Relaxed structures from a DFT study of an O vacancy in amorphous InGaZnO4 of low density (5.53 g/cm³)

They can include metastable forms and reference structures, such as a clean host or a free molecule. Learned potentials proposed many of the starting structures, and made any amorphous part.

A periodic cell (Ga24In24O95Zn24), relaxed in HSE06:
167
Lattice="13.1285 0 0 0 13.1285 0 0 0 13.1285" pbc="T T T"
O 7.687 0.155 0.143
O 5.162 1.91 0.121
Ga 11.479 0.234 0.177
Zn 6.248 3.639 0.186
Zn 0.076 10.771 0.265
O 1.548 7.417 0.471
In 5.587 9.934 0.512
O 11.179 11.513 0.489
Zn 1.439 0.743 0.56
O 0.495 4.096 0.633
O 3.17 5.026 0.58
In 10.049 6.481 0.832
O 6.114 8.021 0.786
O 3.499 9.733 0.838
Zn 9.812 9.992 0.837
Ga 6.088 0.408 0.894
O 5.219 11.925 1.034
O 10.746 8.428 1.103
O 12.806 1.026 1.191
Zn 9.436 2.861 1.198
O 10.725 4.434 1.21
O 7.981 10.594 1.204
O 5.945 5.223 1.258
Zn 0.426 6.034 1.269
In 3.213 11.692 1.481
Ga 2.147 8.701 1.579
Zn 12.919 2.713 1.945
O 0.602 9.839 1.91
Zn 4.059 1.914 2.023
O 2.699 0.516 2.08
Ga 4.251 5.089 2.054
Zn 12.198 8.584 2.276
O 8.76 6.437 2.416
O 5.858 1.196 2.519
In 6.692 6.922 2.495
O 12.905 6.839 2.836
O 3.935 3.536 2.979
O 9.59 2.669 3.079
O 4.579 6.542 3.154
O 2.419 8.442 3.34
In 7.751 10.721 3.262
Zn 10.822 4.153 3.428
O 12.684 3.595 3.518
O 7.232 8.765 3.544
O 3.099 11.259 3.534
Zn 2.001 0.082 3.927
O 5.958 11.592 3.889
Zn 1.359 10.188 3.985
Ga 6.019 0.321 4.105
O 11.014 8.159 4.16
Ga 3.659 7.614 4.33
In 9.291 6.887 4.353
O 1.824 1.881 4.54
Ga 8.837 1.925 4.528
O 7.127 6.328 4.54
O 9.314 10.986 4.534
O 7.773 0.413 4.551
Ga 12.68 7.351 4.572
Ga 4.458 10.805 4.677
Ga 0.607 3.182 4.948
O 10.416 5.256 4.947
O 0.95 11.935 4.866
In 3.614 2.991 4.997
O 4.714 9 5.01
O 4.609 1.018 5.052
O 0.456 8.858 5.066
Zn 10.279 9.53 5.312
O 1.995 4.31 5.449
Ga 6.894 4.789 5.407
O 7.889 3.198 5.473
In 6.716 8.54 5.553
O 10.011 1.06 5.676
Zn 9.067 12.483 5.7
O 5.183 4.259 5.767
O 13.044 6.198 5.953
O 3.154 6.867 5.98
O 8.778 8.141 6.015
O 4.342 11.607 6.33
O 12.56 3.189 6.365
Ga 1.675 5.814 6.391
O 6.963 10.435 6.644
Ga 1.063 12.286 6.66
Ga 4.125 0.429 6.769
In 11.432 4.996 6.77
Zn 0.271 9.431 6.812
O 11.369 9.878 6.85
In 11.466 1.568 6.977
O 7.682 5.19 7.067
O 12.513 12.911 7.121
O 2.329 0.354 7.207
O 3.838 2.394 7.281
Ga 8.246 3.452 7.34
O 6.261 7.695 7.43
Ga 5.123 3.686 7.528
O 10.029 3.372 7.641
O 1.365 10.758 7.636
In 4.365 7.023 7.733
Ga 5.658 11.355 7.68
O 9.285 11.932 7.693
O 10.558 6.688 7.842
In 8.297 6.992 7.825
Zn 11.285 11.637 7.785
Ga 8.293 10.331 7.918
O 5.433 0.065 8.062
O 6.68 2.877 8.109
O 1.61 5.737 8.249
Zn 2.212 1.834 8.451
O 4.608 5.122 8.544
In 11.117 8.661 8.523
O 0.106 8.501 8.601
O 3.009 8.183 8.723
Zn 2.886 10.175 8.714
O 8.995 8.876 8.795
O 12.025 4.763 8.92
O 11.355 1.273 9.057
O 4.721 10.613 9.128
Ga 1.43 7.339 9.15
O 7.185 11.05 9.213
Zn 5.974 1.568 9.308
In 0.942 3.957 9.373
Zn 8.397 12.625 9.411
O 11.593 10.639 9.462
Ga 10.723 5.975 9.645
In 10.733 3.118 9.701
O 8.784 6.131 9.724
Zn 0.314 10.122 9.886
Zn 6.023 9.516 10.082
O 1.741 0.522 10.184
In 12.94 1.027 10.339
O 8.763 2.785 10.274
O 4.528 2.563 10.35
O 2.025 10.622 10.445
O 6.979 0.423 10.471
O 11.062 7.625 10.505
Zn 5.496 12.134 10.483
In 4.333 4.689 10.555
O 6.786 7.992 10.788
O 0.943 7.127 10.896
O 12.583 2.978 11.039
In 8.836 8.001 10.986
O 2.228 4.542 11.097
O 10.476 4.752 11.121
O 9.379 12.508 11.112
Ga 2.296 12.212 11.218
In 8.331 4.631 11.295
O 4.223 6.624 11.351
In 11.006 11.1 11.384
O 4.016 12.899 11.486
O 6.236 4.74 11.563
O 12.308 12.793 11.709
In 8.546 1.386 11.805
Ga 3.993 1.583 11.786
Ga 12.552 7.754 11.764
O 6.143 10.684 11.773
O 12.636 9.612 11.874
O 9.347 9.834 11.918
Zn 2.518 6.735 12.11
In 6.071 6.724 12.325
In 7.981 11.448 12.321
O 8.529 6.491 12.485
In 11.866 4.227 12.569
O 2.461 2.084 12.719
Ga 2.091 3.875 12.82
O 12.071 6.38 12.921
O 10.32 1.6 13.024
O 8.086 3.189 12.973
O 1.683 12.018 13.037

A periodic cell (Ga24In24O95Zn24), relaxed in r2SCAN:
167
Lattice="13.1285 0 0 0 13.1285 0 0 0 13.1285" pbc="T T T"
Ga 11.62 0.337 0.043
O 2.785 2.297 0.087
Zn 6.169 3.544 0.123
O 7.666 0.099 0.192
Zn 1.545 0.703 0.316
O 1.233 7.562 0.263
Zn 0.074 10.705 0.379
O 11.336 11.612 0.433
In 5.494 9.88 0.474
Ga 5.953 0.328 0.749
O 0.414 4.146 0.669
O 2.955 5.356 0.742
In 9.984 6.344 0.742
O 6.237 8.036 0.739
O 3.501 9.484 0.911
O 12.955 1.136 1.041
Zn 10.113 9.856 0.986
O 5.093 11.835 1.026
O 5.904 5.231 1.112
Zn 0.279 6.075 1.248
Zn 9.297 2.782 1.292
O 10.584 4.384 1.322
O 8.301 10.573 1.324
Ga 2.031 8.568 1.617
In 3.05 11.464 1.586
Zn 3.903 1.916 1.843
O 2.656 0.379 2.029
Ga 4.262 5.183 2.038
O 0.956 10.075 1.977
Zn 0.028 2.654 2.058
Zn 11.345 8.396 2.34
O 5.725 1.182 2.363
O 8.884 6.738 2.387
In 6.747 7.008 2.488
O 12.553 6.912 2.704
O 3.94 3.563 2.853
O 9.645 2.563 3.121
O 4.74 6.527 3.211
O 2.197 7.665 3.179
In 7.799 10.767 3.296
Zn 10.853 4.107 3.411
O 12.756 3.718 3.478
O 7.177 8.819 3.58
O 3.032 11.032 3.635
Zn 1.873 0.186 3.778
O 5.92 11.556 3.845
Ga 5.99 0.298 3.937
Zn 1.151 10.376 3.955
O 1.807 2.006 4.315
Ga 3.608 7.534 4.292
O 11.024 8.152 4.314
O 7.758 0.348 4.44
In 9.333 6.844 4.436
O 7.258 6.268 4.457
Ga 12.825 7.409 4.451
Ga 8.835 1.853 4.561
Ga 4.461 10.745 4.7
O 9.311 10.973 4.654
O 0.782 12.134 4.736
O 4.606 0.992 4.929
In 3.685 3.001 4.862
Ga 0.605 3.238 4.949
O 10.373 5.149 4.956
O 0.57 8.9 5.013
O 4.644 8.92 5.014
Ga 6.969 4.76 5.353
Zn 10.239 9.524 5.433
O 7.883 3.131 5.494
In 6.698 8.571 5.574
O 2.036 4.181 5.671
O 5.227 4.321 5.676
O 9.941 1.034 5.805
Zn 9.025 12.465 5.778
O 13.087 6.199 5.851
O 3.135 6.83 5.992
O 8.764 8.143 6.058
O 12.486 3.193 6.287
O 4.393 11.566 6.343
Ga 1.673 5.785 6.432
Ga 1.081 12.328 6.542
Ga 4.204 0.371 6.649
O 6.999 10.448 6.668
In 11.431 5.017 6.771
Zn 0.284 9.416 6.788
O 11.428 9.873 6.891
O 2.383 0.394 7.026
O 7.71 5.182 7.035
In 11.471 1.573 7.058
O 3.972 2.424 7.074
O 12.583 12.923 7.194
O 1.522 10.744 7.337
Ga 8.264 3.435 7.359
Ga 5.195 3.757 7.446
O 6.27 7.699 7.443
O 10.045 3.384 7.683
In 4.358 7.058 7.72
Ga 5.701 11.371 7.726
Zn 2.288 2.154 7.832
Zn 11.336 11.649 7.827
O 9.332 11.914 7.763
O 10.564 6.7 7.858
In 8.301 6.985 7.853
O 5.481 0.099 7.986
Ga 8.31 10.33 7.969
O 6.681 2.92 8.144
O 1.578 5.738 8.3
O 4.566 5.125 8.494
O 0.168 8.572 8.635
In 11.147 8.652 8.582
Zn 2.914 10.245 8.558
O 3.028 8.226 8.767
O 0.909 2.569 8.891
O 9.001 8.874 8.856
O 11.958 4.799 8.968
O 11.368 1.234 9.127
O 4.734 10.561 9.112
Ga 1.46 7.378 9.164
O 7.182 11.081 9.241
Zn 5.914 1.564 9.293
O 11.595 10.624 9.491
Zn 8.469 12.635 9.45
Ga 10.696 5.974 9.729
O 8.783 6.105 9.745
In 10.735 3.079 9.754
In 0.727 4.419 9.833
Zn 0.299 10.116 10
Zn 6.001 9.478 10.076
In 0.066 1.171 10.236
O 4.399 2.52 10.223
O 1.975 10.88 10.187
O 8.753 2.741 10.284
O 7.036 0.47 10.412
In 4.331 4.633 10.509
O 11.082 7.621 10.551
Zn 5.699 12.121 10.581
O 0.844 6.814 10.825
O 6.774 7.949 10.761
In 8.834 8.025 11.019
O 12.619 3.052 11.103
O 1.897 0.818 11.225
O 2.293 4.431 11.24
O 10.461 4.71 11.228
O 9.379 12.475 11.197
In 8.305 4.578 11.273
Ga 2.428 12.144 11.349
O 4.181 6.574 11.371
In 11.072 11.159 11.408
O 6.216 4.672 11.497
O 4.156 12.817 11.463
O 12.358 12.906 11.541
Ga 3.801 1.546 11.674
In 8.494 1.351 11.836
O 6.277 10.62 11.806
Ga 12.653 7.71 11.876
O 12.73 9.582 11.887
O 9.524 9.745 12.079
Zn 2.529 6.719 12.234
In 6.067 6.658 12.332
O 8.443 6.449 12.473
In 8.116 11.343 12.513
In 11.674 3.839 12.751
O 5.28 1.812 12.937
O 10.44 1.762 12.978
O 8.062 3.156 13.014
Ga 2.098 3.973 13.027
O 11.892 6.44 12.999
O 1.717 11.849 13.056

A periodic cell (Ga24In24O95Zn24), relaxed in HSE06:
167
Lattice="13.1285 0 0 0 13.1285 0 0 0 13.1285" pbc="T T T"
O 7.612 0.063 0.142
Ga 11.587 0.293 0.053
O 2.754 2.297 0.079
Zn 6.198 3.541 0.136
Zn 1.523 0.7 0.334
O 1.255 7.564 0.266
In 5.462 9.866 0.437
Zn 0.087 10.691 0.359
O 11.348 11.557 0.411
O 0.455 4.194 0.687
Ga 5.939 0.307 0.759
O 2.971 5.356 0.761
In 9.957 6.36 0.768
O 6.213 8.036 0.755
O 3.483 9.508 0.856
O 12.92 1.102 1.04
Zn 10.132 9.842 0.958
O 5.085 11.811 1.024
O 5.908 5.229 1.127
Zn 9.387 2.753 1.236
O 10.616 4.393 1.26
Zn 0.388 6.116 1.317
O 8.339 10.582 1.329
Ga 2.053 8.59 1.605
In 3.055 11.476 1.581
Zn 3.92 1.911 1.834
O 2.649 0.38 2.037
Zn 13.053 2.68 1.967
O 0.952 10.066 1.968
Ga 4.274 5.167 2.056
Zn 11.371 8.374 2.342
O 5.73 1.148 2.374
O 8.866 6.729 2.404
In 6.735 7.008 2.501
O 12.564 6.884 2.74
O 3.939 3.547 2.865
O 9.615 2.615 3.11
O 4.747 6.509 3.229
O 2.237 7.682 3.153
In 7.804 10.736 3.283
Zn 10.848 4.105 3.431
O 12.731 3.645 3.474
O 7.178 8.806 3.593
O 3.06 10.987 3.601
Zn 1.852 0.205 3.776
Zn 1.17 10.359 3.945
O 5.955 11.559 3.85
Ga 6.013 0.301 3.956
Ga 3.62 7.533 4.293
O 11.003 8.145 4.31
O 1.829 1.97 4.445
In 9.317 6.836 4.445
O 7.77 0.385 4.464
O 7.259 6.249 4.454
Ga 12.787 7.408 4.483
Ga 8.849 1.881 4.558
O 9.299 10.975 4.642
Ga 4.483 10.742 4.679
O 0.824 12.111 4.746
In 3.681 3.002 4.876
Ga 0.609 3.235 4.939
O 4.638 1.007 4.951
O 10.394 5.175 4.964
O 0.558 8.892 5.007
O 4.66 8.92 4.999
Ga 6.961 4.758 5.364
Zn 10.227 9.525 5.424
O 7.898 3.148 5.504
O 2.03 4.253 5.56
In 6.694 8.575 5.583
O 5.227 4.308 5.686
O 9.976 1.056 5.782
Zn 9.042 12.488 5.753
O 13.073 6.219 5.882
O 3.135 6.851 5.999
O 8.749 8.132 6.055
O 12.508 3.204 6.3
O 4.408 11.566 6.316
Ga 1.67 5.798 6.413
Ga 4.208 0.361 6.642
Ga 1.079 12.32 6.554
O 6.987 10.43 6.679
In 11.436 5.014 6.777
Zn 0.274 9.418 6.782
O 11.414 9.861 6.889
O 7.706 5.191 7.039
O 2.404 0.346 7.075
In 11.489 1.583 7.051
O 3.949 2.437 7.083
O 12.563 12.919 7.155
Ga 8.262 3.45 7.362
O 6.254 7.682 7.432
O 1.495 10.742 7.366
Ga 5.182 3.756 7.453
O 10.04 3.396 7.692
In 4.351 7.051 7.723
Ga 5.687 11.363 7.722
O 9.322 11.914 7.747
In 8.286 6.991 7.849
Zn 11.33 11.642 7.816
Zn 2.305 2.075 7.899
O 10.554 6.704 7.85
O 5.468 0.09 7.989
Ga 8.303 10.337 7.967
O 6.676 2.931 8.141
O 1.575 5.733 8.283
O 4.564 5.127 8.505
O 0.152 8.56 8.631
In 11.136 8.656 8.577
Zn 2.902 10.23 8.58
O 3.018 8.202 8.769
O 8.995 8.877 8.843
O 0.944 2.56 8.954
O 11.965 4.81 8.96
O 11.417 1.284 9.119
Ga 1.443 7.369 9.148
O 4.731 10.54 9.094
O 7.171 11.081 9.233
Zn 5.91 1.57 9.285
Zn 8.454 12.627 9.447
O 11.591 10.62 9.485
Ga 10.674 5.987 9.685
O 8.76 6.123 9.737
In 10.736 3.093 9.755
In 0.742 4.42 9.808
Zn 0.296 10.115 9.986
Zn 6.009 9.487 10.081
O 1.972 10.872 10.209
In 0.049 1.214 10.307
O 4.405 2.532 10.257
O 8.777 2.739 10.304
O 7.037 0.484 10.401
In 4.347 4.643 10.517
O 11.077 7.615 10.534
Zn 5.708 12.138 10.596
O 0.839 6.817 10.817
O 6.777 7.965 10.798
In 8.83 8.011 11.011
O 12.608 3.117 11.136
O 1.886 0.81 11.232
O 2.295 4.463 11.241
O 10.443 4.746 11.172
O 9.358 12.426 11.181
In 8.304 4.566 11.277
O 4.2 6.568 11.388
In 11.059 11.15 11.392
Ga 2.424 12.148 11.353
O 6.224 4.685 11.507
O 4.148 12.828 11.458
O 12.33 12.905 11.539
Ga 3.793 1.549 11.692
In 8.495 1.33 11.842
Ga 12.639 7.707 11.84
O 6.274 10.624 11.809
O 12.728 9.565 11.87
O 9.517 9.725 12.061
Zn 2.534 6.72 12.219
In 6.076 6.658 12.346
O 8.463 6.446 12.471
In 8.118 11.318 12.518
In 11.786 4.19 12.679
O 10.318 1.587 13.02
O 5.237 1.816 12.997
O 8.07 3.155 12.998
Ga 2.126 3.987 13.027
O 11.897 6.432 12.99
O 1.724 11.854 13.061
